Relaxed structures from a DFT study of a free-standing (110) film of 8 cation layers cut from monoclinic (P21/c) Hf0.5Zr0.5O2; Hf and Zr in alternate planes, with 2 H2O taken up on each face per 38 Å² cell

They can include metastable forms, forms that only their symmetry keeps from distorting, and reference structures, such as a clean host or a free molecule. Many lattices were held, and may come from another functional. Learned potentials proposed many of the starting structures, and made any amorphous part.

A film (8 H, 8 Hf, 36 O and 8 Zr atoms), relaxed in r2SCAN+rVV10:
60
Lattice="5.2694 0 0 -0.8172 7.2492 0 0 0 31.7" pbc="T T F"
H 3.943 4.013 6.993
H 0.553 0.222 7.462
H 4.217 6.074 7.635
O 4.238 4.541 7.738
O 4.151 7.099 7.712
H 1.902 5.85 8.713
O 0.543 1.993 9.417
O 3.289 2.079 9.377
O 1.927 6.519 9.403
Zr 4.612 3.705 9.632
Hf 4.55 0.423 9.826
O 4.555 5.78 10.11
O 1.164 4.118 10.638
Zr 1.977 2.235 10.989
Hf 1.013 6.04 11.301
O 3.732 3.439 11.44
O 3.263 0.455 11.518
O 0.639 0.57 11.507
O 2.318 5.571 12.93
O -0.301 5.508 12.965
O 1.88 2.712 13.063
Zr 4.548 0.047 13.206
Hf 3.642 3.861 13.411
O 4.505 2.024 13.743
O 1.087 0.327 14.352
Zr 1.087 5.729 14.716
Hf 1.029 2.305 14.873
O 2.912 6.864 15.033
O -0.206 4.07 15.104
O 2.425 4.003 15.186
O 2.332 1.824 16.522
O 4.962 1.765 16.596
O 1.052 6.228 16.708
Zr 3.723 3.551 16.845
Hf 3.661 0.124 17.006
O 3.694 5.541 17.369
O 0.28 3.848 17.967
Zr 1.106 1.994 18.307
Hf 0.201 5.81 18.517
O 5.056 0.329 18.735
O 2.907 3.128 18.679
O 2.437 0.255 18.782
O 4.117 5.263 20.201
O 1.492 5.366 20.193
O 1.039 2.419 20.285
Zr 2.919 7.059 20.419
Hf 2.768 3.618 20.727
O 3.597 1.745 21.08
O 0.233 0.09 21.597
Zr 0.199 5.418 21.913
Hf 0.129 2.151 22.071
O 1.464 3.746 22.344
O 4.199 3.845 22.293
O 2.044 6.556 22.353
H 2.075 7.234 23.035
O 0.411 1.354 23.963
O -0.279 6.032 24.048
H -0.356 7.053 24.098
H 4.125 5.666 24.269
H 0.673 1.901 24.707

A film (8 H, 8 Hf, 36 O and 8 Zr atoms), relaxed in r2SCAN+rVV10:
60
Lattice="5.2694 0 0 -0.8172 7.2492 0 0 0 31.6" pbc="T T F"
H 5.118 0.537 7.001
H 4.254 5.338 7.376
O 4.451 4.414 7.624
O 3.948 7.173 7.649
H 2.637 2.031 8.33
H 1.616 6.194 8.465
O 3.175 2.128 9.124
O 1.817 6.625 9.302
O 0.488 2.009 9.376
Zr 4.651 3.785 9.467
Hf 4.567 0.346 9.605
O 4.508 5.78 10.068
O 1.184 4.154 10.509
Zr 1.903 2.244 10.957
Hf 1.028 6.071 11.196
O 3.716 3.346 11.291
O 3.265 0.496 11.372
O 0.644 0.562 11.426
O 2.328 5.585 12.798
O 1.822 2.758 12.947
O -0.3 5.496 12.852
Zr 4.544 0.057 13.062
Hf 3.647 3.859 13.261
O 4.474 2.022 13.644
O 1.088 0.337 14.225
Zr 1.086 5.732 14.596
Hf 1.011 2.306 14.779
O 2.912 6.861 14.912
O -0.21 4.071 14.987
O 2.427 4 15.052
O 2.326 1.827 16.406
O 4.957 1.767 16.478
O 1.045 6.231 16.587
Zr 3.717 3.556 16.719
Hf 3.657 0.121 16.881
O 3.687 5.54 17.254
O 0.278 3.849 17.845
Zr 1.104 1.996 18.193
Hf 0.198 5.811 18.4
O 5.054 0.33 18.616
O 2.905 3.131 18.56
O 2.435 0.254 18.663
O 4.117 5.267 20.084
O 1.49 5.369 20.076
O 1.038 2.422 20.169
Zr 2.918 7.062 20.301
Hf 2.768 3.622 20.608
O 3.597 1.749 20.962
O 0.232 0.093 21.481
Zr 0.198 5.421 21.798
Hf 0.128 2.154 21.955
O 1.463 3.749 22.227
O 4.198 3.848 22.176
O 2.042 6.56 22.235
H 2.077 7.237 22.917
O 0.4 1.355 23.847
O -0.282 6.035 23.932
H -0.364 7.055 23.982
H 4.125 5.664 24.153
H 0.644 1.899 24.599

A film (8 H, 8 Hf, 36 O and 8 Zr atoms), relaxed in r2SCAN+rVV10:
60
Lattice="5.2694 0 0 -0.8172 7.2492 0 0 0 31.7" pbc="T T F"
H 3.961 4.014 7.015
H 0.54 0.227 7.487
H 4.218 6.072 7.664
O 4.144 7.096 7.743
O 4.253 4.539 7.763
H 1.883 5.86 8.739
O 0.541 1.99 9.448
O 3.287 2.078 9.408
O 1.922 6.519 9.438
Zr 4.611 3.702 9.66
Hf 4.547 0.42 9.858
O 4.552 5.778 10.14
O 1.159 4.114 10.673
Zr 1.974 2.232 11.022
Hf 1.009 6.037 11.336
O 0.635 0.567 11.54
O 3.729 3.437 11.469
O 3.261 0.453 11.551
O -0.304 5.507 13
O 2.316 5.57 12.965
O 1.878 2.709 13.095
Zr 4.545 0.045 13.239
Hf 3.64 3.858 13.437
O 4.503 2.021 13.778
O 1.09 0.327 14.381
Zr 1.086 5.732 14.758
Hf 1.029 2.3 14.911
O -0.207 4.067 15.135
O 2.915 6.86 15.071
O 2.426 3.999 15.215
O 2.326 1.825 16.569
O 4.961 1.763 16.626
O 1.047 6.23 16.744
Zr 3.734 3.55 16.852
Hf 3.657 0.12 17.041
O 3.689 5.529 17.408
O 0.308 3.847 17.98
Zr 1.097 1.995 18.367
Hf 0.201 5.796 18.576
O 2.962 3.078 18.708
O 2.423 0.238 18.827
O 5.051 0.337 18.761
O 4.111 5.276 20.192
O 1.048 2.513 20.347
O 1.49 5.323 20.252
Zr 2.903 7.027 20.435
Hf 2.839 3.617 20.675
O 3.579 1.707 21.122
O 0.288 0.091 21.551
Hf 0.093 2.077 22.137
Zr 0.179 5.511 22.052
O 4.264 3.833 22.242
O 2.172 6.427 22.357
O 1.59 3.662 22.504
H 2.393 6.857 23.191
H 2.116 3.735 23.308
O 0.212 1.477 23.995
O -0.04 5.925 24.012
H 0.431 0.573 24.277
H -0.338 5.309 24.685
